Relaxed structures: V4C2SnGe

In V4C2SnGe, every Ge atom was replaced by Ga, In or Pb. Each began in the structure of V4C2SnGe, and the atoms and the lattice relaxed within its symmetry.

V4C2SnGe (P-6m2), relaxed in r2SCAN:
{"group": "P-6m2", "cell": {"a": 3.051, "c": 12.465}, "sites": [["C", "2g", 0, 0, 0.2386], ["Ge", "1e", "2/3", "1/3", 0], ["Sn", "1d", "1/3", "2/3", 0.5], ["V", "2h", "1/3", "2/3", 0.1542], ["V", "2i", "2/3", "1/3", 0.3199]]}

V4C2SnGe (P-6m2), relaxed in PBEsol:
{"group": "P-6m2", "cell": {"a": 3.02, "c": 12.475}, "sites": [["C", "2g", 0, 0, 0.2391], ["Ge", "1e", "2/3", "1/3", 0], ["Sn", "1d", "1/3", "2/3", 0.5], ["V", "2h", "1/3", "2/3", 0.155], ["V", "2i", "2/3", "1/3", 0.3209]]}

V4C2SnGe (P-6m2), relaxed in HSE06:
{"group": "P-6m2", "cell": {"a": 3.041, "c": 12.285}, "sites": [["C", "2g", 0, 0, 0.2387], ["Ge", "1e", "2/3", "1/3", 0], ["Sn", "1d", "1/3", "2/3", 0.5], ["V", "2h", "1/3", "2/3", 0.154], ["V", "2i", "2/3", "1/3", 0.3195]]}

V4C2GaSn (P-6m2), relaxed in PBEsol:
{"group": "P-6m2", "cell": {"a": 2.982, "c": 12.791}, "sites": [["C", "2g", 0, 0, 0.2429], ["Ga", "1e", "2/3", "1/3", 0], ["Sn", "1d", "1/3", "2/3", 0.5], ["V", "2h", "1/3", "2/3", 0.1603], ["V", "2i", "2/3", "1/3", 0.3255]]}

V4C2GaSn (P-6m2), relaxed in HSE06:
{"group": "P-6m2", "cell": {"a": 2.992, "c": 12.715}, "sites": [["C", "2g", 0, 0, 0.2433], ["Ga", "1e", "2/3", "1/3", 0], ["Sn", "1d", "1/3", "2/3", 0.5], ["V", "2h", "1/3", "2/3", 0.1619], ["V", "2i", "2/3", "1/3", 0.3252]]}

V4C2InSn (P-6m2), relaxed in PBEsol:
{"group": "P-6m2", "cell": {"a": 3.023, "c": 13.156}, "sites": [["C", "2g", 0, 0, 0.2522], ["In", "1e", "2/3", "1/3", 0], ["Sn", "1d", "1/3", "2/3", 0.5], ["V", "2h", "1/3", "2/3", 0.1746], ["V", "2i", "2/3", "1/3", 0.3315]]}

V4C2InSn (P-6m2), relaxed in HSE06:
{"group": "P-6m2", "cell": {"a": 3.03, "c": 13.108}, "sites": [["C", "2g", 0, 0, 0.2524], ["In", "1e", "2/3", "1/3", 0], ["Sn", "1d", "1/3", "2/3", 0.5], ["V", "2h", "1/3", "2/3", 0.176], ["V", "2i", "2/3", "1/3", 0.3311]]}

V4C2SnPb (P-6m2), relaxed in PBEsol:
{"group": "P-6m2", "cell": {"a": 3.122, "c": 12.852}, "sites": [["C", "2g", 0, 0, 0.2532], ["Pb", "1e", "2/3", "1/3", 0], ["Sn", "1d", "1/3", "2/3", 0.5], ["V", "2h", "1/3", "2/3", 0.1804], ["V", "2i", "2/3", "1/3", 0.328]]}

V4C2SnPb (P-6m2), relaxed in HSE06:
{"group": "P-6m2", "cell": {"a": 3.146, "c": 12.773}, "sites": [["C", "2g", 0, 0, 0.2532], ["Pb", "1e", "2/3", "1/3", 0], ["Sn", "1d", "1/3", "2/3", 0.5], ["V", "2h", "1/3", "2/3", 0.1834], ["V", "2i", "2/3", "1/3", 0.3256]]}

V4C2InSn (P-6m2), held on the lattice of V4C2SnGe, relaxed in r2SCAN:
{"group": "P-6m2", "cell": {"a": 3.05, "c": 12.47}, "sites": [["C", "2g", 0, 0, 0.252], ["In", "1e", "2/3", "1/3", 0], ["Sn", "1d", "1/3", "2/3", 0.5], ["V", "2h", "1/3", "2/3", 0.1742], ["V", "2i", "2/3", "1/3", 0.3315]]}

V4C2InSn (P-6m2), held on the lattice of V4C2SnGe, relaxed in PBEsol:
{"group": "P-6m2", "cell": {"a": 3.02, "c": 12.475}, "sites": [["C", "2g", 0, 0, 0.2517], ["In", "1e", "2/3", "1/3", 0], ["Sn", "1d", "1/3", "2/3", 0.5], ["V", "2h", "1/3", "2/3", 0.1728], ["V", "2i", "2/3", "1/3", 0.3323]]}

V4C2InSn (P-6m2), held on the lattice of V4C2SnGe, relaxed in HSE06:
{"group": "P-6m2", "cell": {"a": 3.039, "c": 12.291}, "sites": [["C", "2g", 0, 0, 0.2524], ["In", "1e", "2/3", "1/3", 0], ["Sn", "1d", "1/3", "2/3", 0.5], ["V", "2h", "1/3", "2/3", 0.1753], ["V", "2i", "2/3", "1/3", 0.3314]]}
